Relaxed structures from a DFT study of Na on Sn's site in free-standing monolayer 1T-SnS2

They can include metastable forms and reference structures, such as a clean host or a free molecule. Learned potentials proposed many of the starting structures, and made any amorphous part.

A slab (NaS72Sn35, charge +1, net moment 2 μB), relaxed in HSE06:
108
Lattice="21.9573 0 0 -10.9787 19.0156 0 0 0 19" pbc="T T F"
Na 0.208 0.141 6.379
S 12.86 13.52 7.536
S 10.983 16.697 7.496
S 19.967 1.175 7.575
S 18.168 4.358 7.613
S 7.278 16.887 7.636
S 10.973 10.521 7.735
S 14.663 10.521 7.741
S -5.477 13.742 7.735
S 5.455 13.714 7.736
S 9.13 13.709 7.71
S 3.628 16.887 7.748
S 5.552 1.145 7.78
S 9.162 1.067 7.811
S 12.8 1.059 7.791
S 16.45 1.054 7.752
S 3.717 4.202 7.848
S 7.354 4.247 7.832
S 10.991 4.23 7.803
S 14.613 4.233 7.765
S 1.839 7.345 7.839
S -1.805 7.381 7.782
S 5.496 7.384 7.818
S 9.16 7.391 7.797
S 12.811 7.385 7.776
S 16.455 7.421 7.763
S 0.003 10.547 7.806
S 3.643 10.535 7.799
S 7.313 10.543 7.773
S -3.652 10.558 7.786
S -1.835 13.74 7.795
S 1.806 13.719 7.787
S -3.683 16.94 7.808
S -0.025 16.904 7.801
S -7.362 17.048 7.786
S 0.115 4.083 7.907
S 1.569 0.871 8.722
Sn 12.736 15.628 8.751
Sn 19.914 3.203 8.873
Sn 14.646 12.637 9.148
Sn 10.936 12.653 9.132
Sn 9.168 15.948 9.102
Sn 7.424 18.97 9.141
Sn 3.839 0.162 9.213
Sn 16.433 3.14 9.183
Sn 12.828 3.162 9.249
Sn 14.639 6.338 9.228
Sn 18.27 6.364 9.196
Sn -1.825 9.507 9.243
Sn 5.499 9.531 9.247
Sn 9.154 9.522 9.23
Sn 12.81 9.503 9.208
Sn 16.465 9.505 9.229
Sn -3.656 12.677 9.224
Sn 3.664 12.685 9.227
Sn 7.316 12.701 9.181
Sn -5.509 15.838 9.195
Sn 1.843 15.842 9.232
Sn 5.512 15.854 9.173
Sn 3.686 18.997 9.207
Sn 7.381 0.011 9.269
Sn 5.609 3.245 9.338
Sn 9.21 3.183 9.272
Sn -0.008 6.325 9.263
Sn 11 6.347 9.255
Sn 3.697 6.379 9.294
Sn 7.363 6.382 9.274
Sn 1.83 9.513 9.271
Sn 0.005 12.678 9.255
Sn -1.824 15.839 9.258
Sn 0.031 19.01 9.254
Sn 2.04 3.203 9.361
S 11.079 14.842 10.478
S -7.443 14.859 10.486
S 18.376 2.154 10.555
S -1.838 5.169 10.568
S 16.483 5.264 10.643
S 9.168 11.642 10.649
S 12.801 11.65 10.601
S 7.344 14.784 10.586
S 9.089 17.897 10.569
S 5.501 17.964 10.609
S 7.387 2.105 10.736
S 11.008 2.107 10.715
S 14.659 2.11 10.682
S 9.174 5.293 10.721
S 12.826 5.285 10.695
S -3.653 8.439 10.68
S -0.003 8.426 10.71
S 3.661 8.458 10.728
S 7.336 8.481 10.707
S 10.992 8.468 10.682
S 14.64 8.458 10.677
S -5.508 11.647 10.657
S -1.84 11.621 10.692
S 1.832 11.621 10.702
S 5.496 11.627 10.671
S -3.702 14.806 10.675
S -0.003 14.79 10.7
S 3.675 14.793 10.66
S -5.568 17.973 10.695
S -1.838 17.951 10.719
S 1.835 17.953 10.685
S 3.851 2.181 10.836
S 1.842 5.253 10.763
S 5.532 5.341 10.751
S 0.071 2.476 11.975
S 0.34 0.727 12.621

A slab (NaS72Sn35, charge -1, net moment 2 μB), relaxed in HSE06:
108
Lattice="21.9573 0 0 -10.9787 19.0156 0 0 0 19" pbc="T T F"
S 19.823 1.242 7.847
S 10.981 16.519 7.833
S 2.128 1.236 7.852
S 0 4.273 8.04
S 5.596 1.075 8.134
S 16.362 1.074 8.138
S 3.738 4.322 8.12
S 18.216 4.324 8.12
S 9.105 13.624 8.133
S 12.853 13.618 8.129
S -7.287 16.886 8.057
S 7.289 16.887 8.061
S 9.179 1.063 8.247
S 12.779 1.063 8.248
S 7.357 4.247 8.23
S 14.6 4.247 8.231
S -1.842 7.429 8.196
S 1.842 7.429 8.196
S 5.513 7.422 8.238
S 16.444 7.422 8.239
S 7.309 10.534 8.241
S 10.978 10.516 8.226
S 14.649 10.532 8.241
S 0 10.58 8.249
S -5.47 13.713 8.206
S 5.471 13.715 8.208
S -3.632 16.899 8.211
S 3.634 16.899 8.213
S 10.979 4.231 8.27
S 9.155 7.389 8.267
S 12.802 7.389 8.267
S -3.659 10.569 8.253
S 3.66 10.57 8.253
S -1.821 13.733 8.255
S 1.822 13.733 8.256
S 0 16.904 8.262
Na 10.972 18.986 8.765
Sn 3.609 0.042 9.434
Sn 18.355 0.042 9.441
Sn 1.856 3.128 9.407
Sn 20.098 3.129 9.405
Sn 9.214 15.862 9.433
Sn 12.747 15.853 9.424
Sn 5.489 3.168 9.606
Sn 16.468 3.167 9.607
Sn 0 6.312 9.586
Sn 3.666 6.335 9.641
Sn 18.29 6.335 9.642
Sn 10.978 12.676 9.601
Sn 14.626 12.678 9.649
Sn -5.522 15.864 9.604
Sn 5.524 15.865 9.608
Sn 7.308 0.01 9.653
Sn 10.979 0.005 9.709
Sn 14.652 0.01 9.655
Sn 9.148 3.167 9.708
Sn 12.81 3.167 9.709
Sn 7.317 6.339 9.705
Sn 10.978 6.338 9.727
Sn 14.639 6.339 9.706
Sn -1.827 9.505 9.688
Sn 1.827 9.505 9.688
Sn 5.494 9.509 9.701
Sn 9.147 9.509 9.704
Sn 12.809 9.509 9.704
Sn 16.464 9.509 9.702
Sn -3.666 12.687 9.694
Sn 0.001 12.681 9.713
Sn 3.667 12.688 9.695
Sn 7.332 12.681 9.651
Sn -1.839 15.85 9.699
Sn 1.841 15.85 9.7
S -0.003 2.148 10.914
S -9.182 17.958 10.897
S 9.196 17.97 10.89
S 3.633 2.11 10.972
S 18.324 2.113 10.974
S -1.806 5.2 10.997
S 1.805 5.198 10.997
S -7.384 14.847 11.008
S 7.385 14.847 11.011
S 10.981 14.801 10.978
S -5.581 17.986 11.012
S 5.58 17.988 11.016
S 7.295 2.118 11.116
S 14.661 2.119 11.118
S 5.477 5.264 11.109
S 16.48 5.264 11.11
S -3.65 8.43 11.131
S 0 8.411 11.105
S 3.65 8.43 11.131
S -5.504 11.637 11.135
S -1.836 11.618 11.149
S 1.836 11.618 11.15
S 5.504 11.637 11.136
S 9.163 11.633 11.112
S 12.795 11.633 11.111
S -3.697 14.812 11.117
S 3.697 14.812 11.119
S -1.856 17.967 11.141
S 1.855 17.967 11.142
S 10.978 2.114 11.166
S 9.142 5.279 11.166
S 12.814 5.28 11.167
S 7.317 8.45 11.16
S 10.978 8.455 11.164
S 14.639 8.451 11.161
S 0 14.798 11.155

A slab (NaS72Sn35, charge -1), relaxed in HSE06:
108
Lattice="21.9573 0 0 -10.9787 19.0156 0 0 0 19" pbc="T T F"
S 19.88 1.194 7.78
S 10.974 16.617 7.778
S 7.236 16.854 7.917
S 2.211 1.276 7.959
S 18.142 4.379 7.99
S 12.862 13.519 7.988
S 16.385 1.07 8.063
S 5.436 13.691 8.092
S 9.119 13.653 8.062
S 3.596 16.878 8.092
S 5.611 1.067 8.176
S 9.189 1.06 8.195
S 12.788 1.063 8.162
S 0.062 4.145 8.195
S 11.003 4.24 8.195
S 14.606 4.25 8.159
S 3.729 4.326 8.176
S 7.398 4.271 8.169
S -1.82 7.393 8.202
S 1.825 7.381 8.214
S 5.512 7.428 8.194
S 9.174 7.408 8.195
S 12.819 7.401 8.202
S 16.457 7.432 8.203
S 3.633 10.538 8.185
S 7.314 10.542 8.162
S 10.983 10.523 8.159
S 14.665 10.535 8.203
S -3.663 10.563 8.237
S -0.016 10.552 8.217
S -5.487 13.744 8.202
S -1.849 13.727 8.217
S 1.785 13.708 8.171
S -3.675 16.906 8.214
S -0.035 16.893 8.185
S -7.361 16.999 8.197
Na 0.007 0.002 8.975
Sn 19.934 3.178 9.169
Sn 12.719 15.672 9.167
Sn 9.158 15.916 9.364
Sn 7.384 18.987 9.365
Sn 16.443 3.141 9.542
Sn 7.305 12.69 9.55
Sn 10.941 12.668 9.541
Sn 5.499 15.851 9.489
Sn 10.986 -0.001 9.633
Sn 3.643 0.174 9.629
Sn 1.971 3.067 9.628
Sn 5.586 3.225 9.577
Sn 9.197 3.176 9.648
Sn 12.825 3.162 9.636
Sn 0.015 6.278 9.648
Sn 14.644 6.339 9.648
Sn 18.29 6.347 9.621
Sn 7.349 6.377 9.648
Sn 5.493 9.514 9.632
Sn 9.151 9.525 9.636
Sn 12.812 9.512 9.647
Sn 3.65 12.674 9.599
Sn 14.642 12.666 9.62
Sn 1.823 15.839 9.599
Sn -5.535 15.891 9.648
Sn 3.664 18.996 9.55
Sn 7.33 0.033 9.661
Sn 3.693 6.332 9.661
Sn 10.996 6.348 9.659
Sn -5.491 9.507 9.681
Sn -1.823 9.493 9.672
Sn 1.823 9.486 9.658
Sn -3.669 12.691 9.672
Sn -0.01 12.672 9.661
Sn -1.852 15.852 9.658
S 9.065 17.909 10.792
S 18.382 2.122 10.861
S -1.839 5.123 10.945
S 7.336 14.801 10.908
S -7.464 14.862 10.944
S 11.029 14.855 10.86
S 5.507 17.968 10.909
S 14.674 2.1 11.043
S 16.482 5.245 11.046
S 5.489 11.63 11.047
S 9.156 11.657 11.042
S 12.783 11.65 11.045
S 3.676 14.799 11.01
S 1.838 17.954 11.047
S 11.026 2.115 11.099
S 7.407 2.157 11.094
S 3.926 2.268 11.109
S 1.836 5.21 11.075
S 5.571 5.336 11.094
S 9.184 5.302 11.099
S 12.83 5.282 11.098
S -3.653 8.425 11.117
S -0.005 8.41 11.109
S 3.663 8.444 11.101
S 14.636 8.45 11.116
S 7.344 8.491 11.098
S 10.989 8.47 11.098
S -5.509 11.64 11.117
S -1.838 11.616 11.119
S 1.832 11.616 11.089
S -3.698 14.807 11.109
S -0.004 14.795 11.089
S -5.548 18.001 11.075
S -1.834 17.966 11.101
S 0.633 1.574 11.22
S -9.3 18.786 11.222

A slab (NaS72Sn35, charge -1), relaxed in HSE06:
108
Lattice="21.9573 0 0 -10.9787 19.0156 0 0 0 19" pbc="T T F"
S 3.746 0.9 7.675
S 5.692 1.43 7.942
S 19.925 1.215 8.032
S 11.004 16.586 8.063
S 7.282 16.874 8.109
S 9.141 1.103 8.162
S 12.787 1.08 8.195
S 16.424 1.074 8.193
S 18.292 4.297 8.24
S -5.484 13.63 8.237
S -1.851 13.712 8.214
S 1.806 13.728 8.209
S 5.463 13.713 8.205
S -7.334 16.696 8.24
S -3.698 16.88 8.17
S -0.023 16.91 8.173
S 3.627 16.898 8.167
S 14.638 4.246 8.257
S 0.101 4.284 8.284
S 7.331 4.342 8.283
S 10.979 4.257 8.259
S -1.833 7.424 8.259
S 1.829 7.434 8.315
S 5.486 7.417 8.319
S 9.152 7.417 8.321
S 12.806 7.393 8.316
S 16.459 7.401 8.295
S -3.669 10.534 8.271
S 7.311 10.537 8.291
S 10.976 10.521 8.319
S 14.638 10.515 8.321
S -0.012 10.572 8.259
S 3.647 10.567 8.269
S 12.825 13.584 8.282
S 9.129 13.655 8.25
S 3.567 4.289 8.378
Na 10.897 18.951 9.395
Sn 10.994 0.007 9.624
Sn 14.656 0 9.631
Sn 20.16 3.093 9.612
Sn -5.525 15.729 9.642
Sn -1.836 15.839 9.615
Sn 12.71 15.769 9.647
Sn 1.837 15.86 9.63
Sn 5.515 15.873 9.616
Sn 9.17 15.905 9.599
Sn -3.606 18.994 9.575
Sn 7.404 19.01 9.571
Sn 16.505 3.145 9.674
Sn 9.157 3.203 9.68
Sn 12.827 3.166 9.689
Sn 5.488 3.27 9.734
Sn 14.647 6.32 9.748
Sn 18.294 6.317 9.728
Sn -0.046 6.388 9.727
Sn -1.844 9.516 9.717
Sn 1.817 9.553 9.733
Sn 5.489 9.553 9.743
Sn -3.669 12.646 9.698
Sn -0.007 12.695 9.676
Sn 3.661 12.711 9.676
Sn 7.314 12.699 9.694
Sn 10.952 12.661 9.741
Sn 10.987 6.344 9.761
Sn 3.666 6.431 9.783
Sn 7.34 6.387 9.781
Sn 9.151 9.521 9.774
Sn 12.803 9.491 9.788
Sn 16.46 9.479 9.76
Sn 14.614 12.627 9.771
Sn -7.432 18.762 9.855
Sn 1.794 3.422 10.005
S 0.061 2.136 11.041
S -5.435 18.004 11.024
S 5.464 17.971 11.045
S 3.677 2.057 11.067
S 7.317 2.083 11.062
S 10.958 2.095 11.105
S 14.63 2.102 11.118
S 18.312 2.104 11.103
S -1.821 5.265 11.13
S 1.818 11.669 11.15
S -3.659 14.811 11.103
S -0.017 14.823 11.091
S 3.648 14.822 11.091
S 7.298 14.789 11.078
S -9.202 17.852 11.11
S 8.99 17.873 11.076
S -1.846 17.967 11.059
S 1.803 17.967 11.078
S 5.49 5.306 11.228
S 9.154 5.265 11.201
S 12.802 5.251 11.183
S 16.464 5.251 11.174
S -3.649 8.44 11.184
S 10.969 8.427 11.232
S 14.64 8.417 11.222
S -0.017 8.497 11.183
S 3.662 8.523 11.214
S 7.304 8.468 11.225
S -5.47 11.597 11.193
S -1.832 11.647 11.151
S 9.123 11.608 11.201
S 12.789 11.58 11.231
S 5.47 11.653 11.161
S -7.312 14.742 11.161
S 10.945 14.747 11.161
S 1.841 5.479 11.325

A slab (NaS72Sn35, charge -2, net moment 1 μB), relaxed in HSE06:
108
Lattice="21.9573 0 0 -10.9787 19.0156 0 0 0 19" pbc="T T F"
S 3.695 0.917 7.698
S 5.659 1.419 7.932
S 19.949 1.201 8.022
S 9.14 1.073 8.128
S 11.018 16.599 8.071
S -0.029 16.911 8.143
S 3.647 16.898 8.135
S 7.294 16.872 8.096
S 12.798 1.076 8.16
S 16.44 1.061 8.167
S 14.639 4.244 8.225
S 11 4.261 8.224
S 18.309 4.292 8.214
S -1.825 7.411 8.233
S -3.676 10.538 8.246
S 0.006 10.573 8.23
S 3.644 10.569 8.241
S -5.485 13.629 8.23
S -1.847 13.709 8.191
S 1.815 13.713 8.179
S 5.475 13.71 8.18
S 9.14 13.653 8.237
S -7.339 16.707 8.247
S -3.684 16.884 8.156
S 0.099 4.278 8.261
S 7.309 4.345 8.253
S 1.835 7.43 8.293
S 5.492 7.404 8.296
S 9.156 7.416 8.294
S 12.811 7.382 8.287
S 16.467 7.4 8.267
S 7.331 10.541 8.266
S 10.975 10.524 8.299
S 14.649 10.519 8.301
S 12.831 13.589 8.276
S 3.591 4.3 8.357
Na 10.906 18.952 9.425
Sn 10.998 0.005 9.591
Sn 16.51 3.143 9.646
Sn 20.17 3.09 9.593
Sn 3.666 12.707 9.649
Sn -5.514 15.734 9.647
Sn -1.83 15.835 9.597
Sn 1.84 15.858 9.599
Sn 5.52 15.869 9.593
Sn 9.177 15.901 9.594
Sn -3.6 18.991 9.564
Sn 3.683 19.012 9.6
Sn 7.413 19.008 9.557
Sn 9.157 3.195 9.65
Sn 12.829 3.162 9.656
Sn 5.494 3.27 9.716
Sn 10.99 6.336 9.731
Sn 14.653 6.316 9.72
Sn 18.303 6.316 9.701
Sn -0.037 6.383 9.706
Sn -1.836 9.515 9.693
Sn 1.824 9.549 9.71
Sn 5.494 9.547 9.72
Sn 16.468 9.477 9.736
Sn -3.662 12.645 9.683
Sn 0 12.692 9.651
Sn 7.319 12.693 9.674
Sn 10.96 12.655 9.729
Sn 12.72 15.769 9.654
Sn 3.674 6.428 9.766
Sn 7.345 6.38 9.757
Sn 9.156 9.515 9.752
Sn 12.809 9.485 9.767
Sn 14.622 12.626 9.76
Sn -7.43 18.761 9.874
Sn 1.805 3.408 9.985
S 0.052 2.144 11.045
S -5.425 18.009 11.033
S -1.833 17.964 11.041
S 1.812 17.975 11.048
S 5.468 17.969 11.021
S 3.694 2.057 11.073
S 7.301 2.072 11.05
S 10.983 2.083 11.078
S 14.631 2.095 11.088
S 18.322 2.102 11.082
S -1.819 5.266 11.109
S 16.474 5.257 11.148
S -1.822 11.652 11.132
S 1.826 11.668 11.125
S 5.473 11.659 11.138
S -3.63 14.795 11.098
S -0.018 14.812 11.07
S 3.662 14.815 11.064
S 7.296 14.782 11.061
S -9.196 17.843 11.133
S 8.99 17.87 11.075
S 12.811 5.246 11.154
S 5.498 5.307 11.213
S 9.16 5.276 11.178
S -3.651 8.432 11.161
S 10.968 8.417 11.209
S 14.657 8.409 11.199
S 0 8.49 11.163
S 3.652 8.52 11.198
S 7.321 8.461 11.205
S -5.464 11.59 11.178
S 9.127 11.604 11.184
S 12.798 11.58 11.218
S -7.315 14.731 11.162
S 10.949 14.74 11.157
S 1.842 5.477 11.302

A slab (NaS72Sn35, charge -2, net moment 1 μB), relaxed in HSE06:
108
Lattice="21.9573 0 0 -10.9787 19.0156 0 0 0 19" pbc="T T F"
S 2.024 1.168 7.937
S 19.931 1.167 7.931
S 0.001 4.261 7.985
S 3.736 4.302 8.043
S 18.221 4.303 8.042
S 10.979 16.6 7.952
S -7.286 16.878 8.044
S 7.285 16.877 8.042
S 5.545 1.055 8.094
S 9.168 1.06 8.127
S 12.788 1.06 8.127
S 16.411 1.055 8.092
S 7.346 4.24 8.131
S 14.611 4.24 8.13
S -1.844 7.416 8.084
S 1.844 7.416 8.082
S 5.515 7.419 8.127
S 16.443 7.419 8.128
S -3.663 10.56 8.13
S 0 10.565 8.113
S 3.663 10.56 8.129
S -5.474 13.712 8.117
S -1.823 13.718 8.119
S 1.823 13.718 8.118
S 5.474 13.712 8.117
S 9.12 13.678 8.141
S 12.838 13.678 8.141
S -3.637 16.883 8.098
S 0 16.893 8.115
S 3.636 16.883 8.097
S 10.979 4.234 8.154
S 9.156 7.402 8.164
S 12.801 7.401 8.164
S 7.317 10.548 8.155
S 14.641 10.548 8.155
S 10.979 10.554 8.168
Na 10.977 18.942 9.294
Sn 1.874 3.134 9.369
Sn 20.083 3.132 9.363
Sn 5.491 3.147 9.54
Sn 16.466 3.147 9.539
Sn 0 6.311 9.486
Sn 3.676 6.335 9.535
Sn 18.282 6.334 9.536
Sn -5.521 15.863 9.543
Sn 5.521 15.863 9.542
Sn 9.198 15.92 9.526
Sn 12.759 15.92 9.527
Sn -7.394 19.01 9.496
Sn 7.393 19.01 9.492
Sn 9.148 3.162 9.593
Sn 12.809 3.162 9.593
Sn 7.323 6.337 9.597
Sn 10.979 6.341 9.615
Sn 14.635 6.337 9.597
Sn -1.829 9.501 9.56
Sn 1.829 9.501 9.559
Sn 5.497 9.511 9.592
Sn 9.153 9.523 9.619
Sn 12.805 9.523 9.619
Sn 16.461 9.511 9.592
Sn -3.669 12.684 9.572
Sn 0 12.675 9.569
Sn 3.669 12.684 9.572
Sn 7.331 12.692 9.591
Sn 10.979 12.719 9.596
Sn 14.627 12.691 9.591
Sn -1.838 15.845 9.561
Sn 1.838 15.845 9.56
Sn -3.669 19.007 9.552
Sn 0 19.008 9.573
Sn 3.668 19.006 9.551
S 18.301 2.149 10.95
S -1.813 5.236 10.921
S 1.815 5.239 10.921
S 3.657 2.149 10.953
S 7.324 2.118 11.02
S 10.979 2.108 11.04
S 14.634 2.117 11.02
S -0.003 2.401 10.998
S 5.488 5.277 11.009
S 16.47 5.276 11.009
S -3.648 8.429 11.015
S 0.001 8.419 10.983
S 3.648 8.43 11.014
S -5.478 11.61 11.036
S -1.827 11.61 11.017
S 1.828 11.609 11.016
S 5.478 11.61 11.036
S -7.314 14.788 10.992
S -3.66 14.793 11.007
S 0 14.787 11.013
S 3.66 14.793 11.007
S 7.314 14.788 10.991
S 10.979 14.787 11.036
S -9.015 17.918 10.995
S 9.013 17.919 10.994
S -5.468 17.974 10.969
S -1.823 17.957 11.012
S 1.823 17.956 11.012
S 5.468 17.975 10.968
S 9.149 5.278 11.053
S 12.809 5.277 11.053
S 7.315 8.443 11.055
S 10.979 8.442 11.069
S 14.643 8.443 11.055
S 9.151 11.611 11.061
S 12.806 11.611 11.061

A slab (NaS72Sn35, charge +2, net moment 3 μB), relaxed in r2SCAN+rVV10:
108
Lattice="21.931 0 0 -10.9655 18.9928 0 0 0 19" pbc="T T F"
Na 0.229 0.189 6.414
S 10.978 16.725 7.634
S 12.844 13.512 7.697
S 9.101 13.675 7.842
S 10.959 10.502 7.913
S 14.659 10.489 7.938
S -5.455 13.709 7.919
S 7.229 16.949 7.878
S -7.327 17.017 7.919
S 9.158 1.069 8.017
S 12.784 1.061 8.026
S 16.423 1.081 8.031
S 5.561 1.151 7.965
S 7.339 4.249 8.039
S 10.979 4.227 8.02
S 14.616 4.219 8.031
S 18.241 4.219 8.013
S 5.482 7.38 8.044
S 9.146 7.383 8.003
S 12.802 7.367 7.991
S 16.466 7.362 8.019
S -3.631 10.516 8.018
S 3.638 10.524 8.036
S 7.296 10.534 7.978
S -1.822 13.71 8.013
S 1.809 13.703 8.021
S 5.45 13.707 7.957
S -3.661 16.915 7.993
S -0.016 16.884 8.025
S 3.62 16.891 8
S 3.687 4.201 8.079
S -1.795 7.321 8.088
S 1.82 7.327 8.102
S 0.004 10.515 8.057
S 0.047 4.054 8.25
S 20.23 0.981 8.36
S 1.59 0.85 8.83
Sn 12.743 15.634 8.908
Sn 9.165 15.896 9.17
Sn 10.941 12.642 9.294
Sn 14.637 12.621 9.339
Sn 3.841 0.145 9.382
Sn 9.145 9.514 9.44
Sn 12.795 9.496 9.416
Sn 7.317 12.685 9.393
Sn -5.491 15.811 9.382
Sn 5.475 15.814 9.41
Sn 7.367 0.01 9.474
Sn 9.182 3.184 9.496
Sn 12.786 3.17 9.502
Sn 16.387 3.164 9.526
Sn 19.93 3.174 9.475
Sn 10.978 6.347 9.483
Sn 14.61 6.34 9.487
Sn 18.253 6.344 9.517
Sn 3.697 6.371 9.547
Sn 7.351 6.375 9.504
Sn -1.82 9.487 9.525
Sn 1.831 9.497 9.538
Sn 5.498 9.523 9.49
Sn 16.451 9.487 9.468
Sn -3.649 12.652 9.452
Sn 0.001 12.653 9.505
Sn 3.652 12.66 9.475
Sn -1.828 15.814 9.482
Sn 1.819 15.814 9.486
Sn 0.006 18.988 9.495
Sn 3.619 18.981 9.49
Sn 7.216 18.966 9.486
Sn 2.02 3.179 9.613
Sn 5.589 3.239 9.552
Sn 0.01 6.316 9.598
S 11.043 14.878 10.627
S 9.234 18.004 10.642
S -7.445 14.852 10.678
S 12.779 11.663 10.805
S 7.4 14.852 10.787
S 10.978 8.478 10.914
S 14.612 8.466 10.927
S -5.513 11.64 10.891
S 5.517 11.648 10.922
S 9.175 11.668 10.854
S -3.709 14.785 10.905
S 3.674 14.773 10.926
S -5.571 17.934 10.896
S 5.45 17.904 10.939
S 7.36 2.097 10.968
S 10.971 2.106 10.969
S 14.596 2.096 10.981
S 18.232 2.1 10.999
S -1.839 5.208 11.006
S 5.53 5.322 11.002
S 9.159 5.291 10.965
S 12.795 5.288 10.959
S 16.441 5.279 10.97
S -3.66 8.439 10.977
S 0.002 8.429 11.022
S 3.675 8.46 10.998
S 7.339 8.484 10.951
S -1.844 11.613 10.962
S 1.833 11.612 10.975
S -0.014 14.769 10.96
S -1.853 17.926 10.96
S 1.809 17.924 10.964
S 3.826 2.138 11.064
S 1.871 5.251 11.057
S 0.022 2.487 11.911
S 0.399 0.757 12.586

A slab (NaS72Sn35, charge +2, net moment 3 μB), relaxed in rev-vdW-DF2:
108
Lattice="22.0974 0 0 -11.0487 19.1369 0 0 0 19" pbc="T T F"
Na 0.23 0.186 6.461
S 11.059 16.813 7.614
S 12.953 13.603 7.725
S 9.166 13.765 7.869
S -7.369 17.149 7.946
S 7.281 17.099 7.937
S 5.598 1.159 8.018
S 12.905 7.417 8.046
S 7.351 10.609 8.028
S 11.045 10.574 7.953
S 14.778 10.561 7.986
S -5.486 13.808 7.962
S 5.492 13.814 8.009
S -3.681 17.044 8.044
S 9.228 1.077 8.074
S 12.886 1.07 8.089
S 16.553 1.095 8.104
S 3.708 4.23 8.137
S 14.74 4.249 8.1
S 18.425 4.224 8.137
S 7.393 4.278 8.095
S 11.066 4.257 8.078
S 5.522 7.432 8.102
S 9.216 7.435 8.056
S 16.601 7.408 8.085
S -3.652 10.595 8.076
S 0.007 10.598 8.12
S 3.668 10.605 8.096
S -1.829 13.815 8.071
S 1.826 13.81 8.082
S -0.011 17.014 8.086
S 3.652 17.024 8.063
S -1.804 7.38 8.16
S 1.833 7.387 8.17
S 0.032 4.102 8.325
S 20.399 0.997 8.462
S 1.579 0.837 8.898
Sn 12.849 15.753 8.933
Sn 9.241 16 9.196
Sn 11.031 12.733 9.342
Sn 3.862 0.143 9.448
Sn 14.754 12.715 9.398
Sn -5.528 15.928 9.442
Sn 7.42 0.01 9.547
Sn -5.516 9.558 9.544
Sn 9.217 9.584 9.506
Sn 12.896 9.566 9.482
Sn -3.673 12.749 9.525
Sn 7.375 12.778 9.458
Sn 5.52 15.933 9.486
Sn 9.251 3.207 9.572
Sn 12.887 3.195 9.582
Sn 16.523 3.195 9.624
Sn 5.626 3.261 9.626
Sn 3.724 6.418 9.628
Sn 7.407 6.421 9.578
Sn 11.063 6.393 9.557
Sn 14.726 6.387 9.57
Sn 18.398 6.392 9.613
Sn -1.831 9.562 9.609
Sn 1.849 9.573 9.621
Sn 5.542 9.592 9.566
Sn 0.005 12.751 9.585
Sn 3.683 12.758 9.552
Sn -1.839 15.935 9.56
Sn 1.837 15.936 9.568
Sn 0.006 19.134 9.575
Sn 3.647 19.128 9.577
Sn 7.263 19.122 9.584
Sn 2.02 3.2 9.682
Sn 20.128 3.193 9.676
Sn 0.013 6.373 9.696
S -7.507 14.967 10.743
S 11.136 15.002 10.677
S 9.343 18.145 10.682
S 9.256 11.761 10.931
S 12.876 11.755 10.881
S 7.475 14.966 10.861
S 7.401 8.55 11.042
S 11.064 8.544 11.001
S 14.722 8.534 11.02
S -5.556 11.733 10.98
S 5.566 11.738 11.013
S -3.738 14.899 10.995
S 3.71 14.885 11.023
S 5.494 18.032 11.045
S -5.62 18.065 10.978
S 3.844 2.149 11.148
S 7.411 2.111 11.061
S 11.053 2.123 11.066
S 14.706 2.112 11.086
S 18.348 2.1 11.141
S 9.229 5.331 11.058
S 12.892 5.329 11.057
S 16.563 5.325 11.085
S 5.572 5.36 11.097
S -3.691 8.515 11.08
S 0.009 8.507 11.13
S 3.708 8.526 11.098
S -1.857 11.707 11.06
S 1.853 11.706 11.074
S -0.011 14.884 11.059
S -1.87 18.063 11.055
S 1.823 18.061 11.066
S -1.859 5.304 11.154
S 1.887 5.289 11.161
S -0.056 2.568 11.874
S -0.094 0.761 12.539
